Relaxed structures: Im-3m Na(110) on I4/mcm Mo5Ge3(110)

8 cells of Na(110) on 3 of Mo5Ge3(110), with [1-1-1] along [1-1-1]; the film is strained by +2.5% and +1.8% in the plane and −1.6% along its normal. The learned potential PET-MAD placed the film on the substrate, for up to three pairs of terminations. DFT then relaxed up to 6 Å on each side of the interface, with the rest of the substrate held and the rest of the film rigid, and the same atoms of each slab alone.

The interface (Ge36Mo60Na32), relaxed in r2SCAN+rVV10:
128
Lattice="-2.4765 6.952 0 -12.3824 -6.952 0 0 0 38.4" pbc="T T F"
Ge -11.152 0 7.182
Ge -6.199 0 7.182
Ge -1.246 0 7.182
Ge -12.373 -3.48 7.949
Ge -7.42 -3.48 7.949
Ge -4.944 3.472 7.949
Mo -9.883 -4.858 8.194
Mo -9.927 -2.092 8.196
Mo -4.974 -2.092 8.196
Mo -7.407 2.094 8.194
Mo -2.454 2.094 8.194
Mo -2.497 4.86 8.196
Mo -12.266 -5.863 9.11
Mo -12.498 -1.093 9.117
Mo -7.545 -1.093 9.117
Mo -2.592 -1.093 9.117
Mo -9.79 1.089 9.11
Mo -4.837 1.089 9.11
Mo -13.605 -3.487 10.44
Mo -11.161 -3.465 10.444
Mo -8.652 -3.487 10.44
Mo -6.208 -3.465 10.444
Mo -6.175 3.465 10.44
Mo -3.732 3.487 10.444
Ge -9.944 -1.114 10.506
Ge -4.991 -1.114 10.506
Ge -12.346 1.117 10.506
Ge -7.393 1.117 10.506
Ge -2.44 1.117 10.506
Ge -2.515 5.838 10.506
Mo -12.38 -5.883 11.827
Mo -12.388 -1.068 11.827
Mo -7.435 -1.068 11.827
Mo -2.482 -1.068 11.827
Mo -9.904 1.069 11.827
Mo -4.951 1.069 11.827
Ge -12.382 -3.476 12.797
Ge -7.429 -3.476 12.797
Ge -4.953 3.476 12.797
Mo -9.906 -4.817 12.879
Mo -9.906 -2.135 12.879
Mo -4.953 -2.135 12.879
Mo -7.429 2.135 12.879
Mo -2.477 2.135 12.879
Mo -2.477 4.817 12.879
Ge -13.621 0 13.938
Ge -11.144 0 13.938
Ge -8.668 0 13.938
Ge -6.191 0 13.938
Ge -3.715 0 13.938
Ge -1.238 0 13.938
Mo -12.382 -4.817 14.997
Mo -12.382 -2.135 14.997
Mo -7.429 -2.135 14.997
Mo -9.906 2.135 14.997
Mo -4.953 2.135 14.997
Mo -4.953 4.817 14.997
Ge -9.906 -3.476 15.078
Ge -7.429 3.476 15.078
Ge -2.477 3.476 15.078
Mo -9.899 -1.085 16.066
Mo -4.941 -1.081 16.053
Mo -12.395 1.08 16.06
Mo -7.442 1.077 16.053
Mo -2.485 1.083 16.069
Mo -2.467 5.874 16.062
Ge -12.403 -5.835 17.395
Mo -11.121 -3.489 17.435
Mo -8.689 -3.467 17.433
Ge -12.369 -1.113 17.39
Ge -7.407 -1.119 17.38
Ge -2.452 -1.106 17.396
Ge -9.934 1.104 17.394
Ge -4.972 1.104 17.382
Mo -8.644 3.454 17.423
Mo -6.212 3.494 17.419
Mo -3.692 3.466 17.43
Mo -1.259 3.488 17.433
Mo -9.928 -1.077 18.786
Mo -4.972 -1.074 18.776
Mo -12.375 1.065 18.775
Mo -7.419 1.059 18.758
Mo -2.468 1.07 18.803
Mo -2.482 5.894 18.777
Mo -4.883 2.197 19.64
Mo -12.327 -4.784 19.688
Mo -12.431 -2.172 19.677
Mo -7.474 -2.173 19.658
Mo -9.796 2.178 19.669
Mo -5.064 4.79 19.677
Ge -9.897 -3.503 19.916
Ge -7.415 3.452 19.885
Ge -2.473 3.509 19.904
Ge -13.607 -0.004 20.792
Ge -8.616 -0.04 20.774
Ge -3.822 0.045 20.806
Na -1.309 -0.586 22.045
Na -11.073 0.655 22.074
Na -6.619 1.432 22.182
Na -5.401 -1.892 22.299
Na -3.284 2.404 22.518
Na -9.016 -2.37 22.553
Na -11.586 -4.915 22.83
Na -13.151 -2.091 22.796
Na -4.05 -0.061 25.251
Na -9.098 2.984 25.253
Na -7.744 -0.401 25.392
Na -5.397 3.428 25.377
Na -11.481 -0.318 25.554
Na -2.788 6.586 25.557
Na -10.236 -3.743 25.724
Na -1.596 3.07 25.693
Na -11.502 -5.517 28.438
Na -12.74 -2.041 28.438
Na -9.025 -2.041 28.438
Na -5.311 -2.041 28.438
Na -10.264 1.435 28.438
Na -6.549 1.435 28.438
Na -2.834 1.435 28.438
Na -4.072 4.911 28.438
Na -10.264 -3.775 31.346
Na -11.502 -0.299 31.346
Na -7.787 -0.299 31.346
Na -4.072 -0.299 31.346
Na -9.025 3.177 31.346
Na -5.311 3.177 31.346
Na -1.596 3.177 31.346
Na -2.834 6.653 31.346

The strained slab of Im-3m Na(110) alone (Na32), relaxed in r2SCAN+rVV10:
32
Lattice="-2.4765 6.952 0 -12.3824 -6.952 0 0 0 22.4" pbc="T T F"
Na -11.505 -5.525 6.87
Na -12.732 -2.051 6.855
Na -9.018 -2.06 6.859
Na -5.31 -2.063 6.87
Na -10.261 1.41 6.857
Na -6.556 1.408 6.86
Na -2.839 1.409 6.866
Na -4.07 4.882 6.853
Na -10.258 -3.797 9.729
Na -11.503 -0.322 9.725
Na -7.789 -0.332 9.726
Na -4.084 -0.324 9.73
Na -9.021 3.142 9.723
Na -5.311 3.15 9.721
Na -1.587 3.151 9.72
Na -2.847 6.621 9.723
Na -11.512 -5.533 12.639
Na -12.75 -2.057 12.639
Na -9.035 -2.057 12.639
Na -5.321 -2.057 12.639
Na -10.274 1.419 12.639
Na -6.559 1.419 12.639
Na -2.844 1.419 12.639
Na -4.082 4.895 12.639
Na -10.273 -3.791 15.547
Na -11.512 -0.315 15.547
Na -7.797 -0.315 15.547
Na -4.082 -0.315 15.547
Na -9.035 3.161 15.547
Na -5.32 3.161 15.547
Na -1.606 3.161 15.547
Na -2.844 6.637 15.547

The interface (Ge36Mo60Na32), relaxed in r2SCAN+rVV10:
128
Lattice="-2.4765 6.952 0 -12.3824 -6.952 0 0 0 38.4" pbc="T T F"
Ge -12.375 -3.477 7.456
Ge -7.422 -3.477 7.456
Ge -4.946 3.475 7.456
Mo -9.903 -4.676 7.736
Mo -9.9 -2.273 7.737
Mo -4.947 -2.273 7.737
Mo -7.426 2.276 7.736
Mo -2.473 2.276 7.736
Mo -2.471 4.679 7.737
Mo -12.38 -5.799 8.633
Mo -12.379 -1.151 8.637
Mo -7.426 -1.151 8.637
Mo -2.474 -1.151 8.637
Mo -9.904 1.153 8.633
Mo -4.951 1.153 8.633
Mo -13.612 -3.477 9.919
Mo -11.158 -3.475 9.918
Mo -8.659 -3.477 9.919
Mo -6.205 -3.475 9.918
Ge -9.906 -1.097 9.945
Ge -4.953 -1.097 9.945
Ge -12.386 1.099 9.945
Ge -7.433 1.099 9.945
Ge -2.481 1.099 9.945
Mo -6.182 3.475 9.919
Mo -3.729 3.477 9.918
Ge -2.477 5.855 9.945
Mo -12.385 -5.869 11.276
Mo -12.382 -1.083 11.275
Mo -7.429 -1.083 11.275
Mo -2.476 -1.083 11.275
Mo -9.908 1.083 11.276
Mo -4.955 1.083 11.276
Mo -9.906 -4.813 12.326
Ge -12.384 -3.475 12.279
Ge -7.431 -3.475 12.279
Mo -9.906 -2.14 12.327
Mo -4.953 -2.14 12.327
Mo -7.429 2.139 12.326
Mo -2.476 2.139 12.326
Ge -4.954 3.477 12.279
Mo -2.476 4.812 12.327
Ge -13.621 0 13.402
Ge -11.144 0 13.402
Ge -8.668 0 13.402
Ge -6.191 0 13.402
Ge -3.715 0 13.402
Ge -1.238 0 13.402
Mo -12.382 -4.817 14.461
Ge -9.906 -3.476 14.543
Mo -12.382 -2.135 14.461
Mo -7.429 -2.135 14.461
Mo -9.906 2.135 14.461
Mo -4.953 2.135 14.461
Ge -7.429 3.476 14.543
Ge -2.477 3.476 14.543
Mo -4.953 4.817 14.461
Mo -9.881 -1.055 15.525
Mo -4.928 -1.051 15.512
Mo -12.405 1.05 15.514
Mo -7.457 1.054 15.519
Mo -2.498 1.054 15.53
Mo -2.46 5.901 15.526
Ge -12.409 -5.81 16.865
Mo -11.118 -3.473 16.901
Mo -8.697 -3.479 16.897
Ge -12.371 -1.144 16.858
Ge -7.415 -1.144 16.862
Ge -2.452 -1.14 16.864
Ge -9.926 1.141 16.861
Ge -4.963 1.143 16.861
Mo -8.64 3.481 16.903
Mo -6.218 3.469 16.906
Mo -3.683 3.476 16.9
Mo -1.272 3.475 16.9
Mo -9.863 -1.087 18.202
Mo -4.925 -1.104 18.162
Mo -12.4 1.093 18.169
Mo -7.477 1.096 18.18
Mo -2.51 1.078 18.225
Mo -2.458 5.87 18.208
Mo -12.37 -4.755 19.204
Mo -12.405 -2.189 19.2
Mo -7.472 -2.188 19.216
Mo -9.879 2.184 19.213
Mo -4.921 2.186 19.209
Mo -4.966 4.754 19.204
Ge -9.905 -3.499 19.353
Ge -7.434 3.486 19.365
Ge -2.475 3.484 19.372
Ge -6.19 0.009 20.187
Ge -3.749 -0.106 20.346
Ge -11.156 -0.021 20.26
Ge -13.604 0.062 20.288
Ge -8.659 0.032 20.422
Ge -1.234 0.01 20.382
Na -9.963 -2.097 22.016
Na -7.006 2.028 22.073
Na -3.171 2.041 22.106
Na -13.667 -2.018 22.225
Na -6.101 -1.983 22.22
Na -10.674 1.879 22.367
Na -4.903 5.155 22.447
Na -12.058 -5.202 22.469
Na -8.389 -0.104 24.953
Na -12.112 -0.123 25.119
Na -4.656 -0.039 25.074
Na -10.767 -3.541 25.299
Na -7.068 -3.543 25.326
Na -0.945 -0.109 25.256
Na -5.902 3.382 25.299
Na -2.156 3.374 25.312
Na -12.069 -5.301 28.151
Na -13.307 -1.825 28.151
Na -9.592 -1.825 28.151
Na -5.878 -1.825 28.151
Na -10.831 1.651 28.151
Na -7.116 1.651 28.151
Na -3.401 1.651 28.151
Na -4.639 5.127 28.151
Na -10.831 -3.559 31.059
Na -7.116 -3.559 31.059
Na -12.069 -0.083 31.059
Na -8.354 -0.083 31.059
Na -4.639 -0.083 31.059
Na -0.925 -0.083 31.059
Na -5.878 3.393 31.059
Na -2.163 3.393 31.059

The interface (Ge36Mo60Na32), relaxed in r2SCAN+rVV10:
128
Lattice="-2.4765 6.952 0 -12.3824 -6.952 0 0 0 38.4" pbc="T T F"
Ge -13.625 -0.001 7.246
Ge -8.672 -0.001 7.246
Ge -3.719 -0.001 7.246
Ge -11.149 0.004 7.251
Ge -6.196 0.004 7.251
Ge -1.243 0.004 7.251
Ge -12.377 -3.477 8.212
Ge -7.424 -3.477 8.212
Ge -4.947 3.475 8.212
Mo -9.906 -4.858 8.367
Mo -9.905 -2.093 8.367
Mo -4.952 -2.093 8.367
Mo -7.43 2.094 8.367
Mo -2.477 2.094 8.367
Mo -2.476 4.859 8.367
Mo -12.384 -5.842 9.349
Mo -9.908 1.11 9.349
Mo -4.955 1.11 9.349
Mo -12.381 -1.109 9.354
Mo -7.428 -1.109 9.354
Mo -2.475 -1.109 9.354
Mo -13.61 -3.477 10.687
Mo -11.158 -3.475 10.689
Mo -8.657 -3.477 10.687
Mo -6.205 -3.475 10.689
Ge -9.905 -1.115 10.712
Ge -4.952 -1.115 10.712
Ge -12.386 1.118 10.713
Ge -7.433 1.118 10.713
Ge -2.48 1.118 10.713
Mo -6.181 3.475 10.687
Mo -3.729 3.477 10.689
Ge -2.475 5.837 10.712
Mo -12.384 -5.882 12.065
Mo -12.383 -1.07 12.064
Mo -7.43 -1.07 12.064
Mo -2.477 -1.07 12.064
Mo -9.908 1.07 12.065
Mo -4.955 1.07 12.065
Ge -12.382 -3.476 13.026
Ge -7.429 -3.476 13.026
Ge -4.953 3.476 13.026
Mo -9.906 -4.817 13.107
Mo -9.906 -2.135 13.107
Mo -4.953 -2.135 13.107
Mo -7.429 2.135 13.107
Mo -2.477 2.135 13.107
Mo -2.477 4.817 13.107
Ge -13.621 0 14.166
Ge -11.144 0 14.166
Ge -8.668 0 14.166
Ge -6.191 0 14.166
Ge -3.715 0 14.166
Ge -1.238 0 14.166
Mo -12.37 -4.821 15.243
Mo -12.399 -2.133 15.241
Mo -7.441 -2.135 15.242
Mo -9.892 2.136 15.239
Mo -4.939 2.131 15.245
Mo -4.966 4.821 15.238
Ge -9.911 -3.475 15.3
Ge -7.423 3.473 15.301
Ge -2.478 3.476 15.299
Mo -9.891 -1.071 16.316
Mo -4.935 -1.071 16.313
Mo -12.399 1.069 16.312
Mo -7.444 1.068 16.321
Mo -2.493 1.068 16.323
Mo -2.46 5.882 16.322
Ge -12.418 -5.829 17.638
Mo -8.687 -3.475 17.648
Ge -12.355 -1.126 17.631
Ge -7.413 -1.119 17.63
Ge -2.437 -1.134 17.632
Ge -9.918 1.119 17.625
Ge -4.988 1.121 17.636
Mo -8.648 3.474 17.649
Mo -3.698 3.471 17.65
Mo -1.255 3.48 17.649
Mo -11.125 -3.478 17.658
Mo -6.211 3.474 17.66
Mo -9.884 -1.089 18.946
Mo -4.915 -1.104 18.902
Mo -12.411 1.103 18.894
Mo -2.52 1.078 18.925
Mo -7.456 1.083 18.963
Mo -2.436 5.87 18.953
Mo -12.346 -4.702 19.887
Mo -12.396 -2.25 19.879
Mo -7.438 -2.249 19.865
Mo -9.898 2.239 19.865
Mo -4.943 2.271 19.876
Mo -4.984 4.721 19.896
Ge -2.474 3.463 20.146
Ge -9.881 -3.472 20.2
Ge -7.455 3.474 20.2
Na -5.273 -0.518 21.909
Na -8.818 -0.1 21.942
Na -12.278 0.6 21.907
Na -2.31 1.136 22.078
Na -2.602 5.552 22.212
Na -7.397 -3.51 22.819
Na -11.533 -3.218 22.792
Na -5.806 3.3 22.792
Na -12.384 -5.475 25.37
Na -7.504 1.553 25.43
Na -4.807 5.409 25.428
Na -13.436 -1.877 25.543
Na -9.647 -1.8 25.497
Na -5.925 -1.748 25.509
Na -11.214 1.516 25.471
Na -3.759 1.82 25.464
Na -11.049 -3.553 28.419
Na -7.334 -3.553 28.419
Na -12.287 -0.077 28.419
Na -8.572 -0.077 28.419
Na -4.857 -0.077 28.419
Na -1.143 -0.077 28.419
Na -6.096 3.399 28.419
Na -2.381 3.399 28.419
Na -12.287 -5.287 31.327
Na -13.525 -1.811 31.327
Na -9.81 -1.811 31.327
Na -6.095 -1.811 31.327
Na -11.048 1.665 31.327
Na -7.334 1.665 31.327
Na -3.619 1.665 31.327
Na -4.857 5.141 31.327
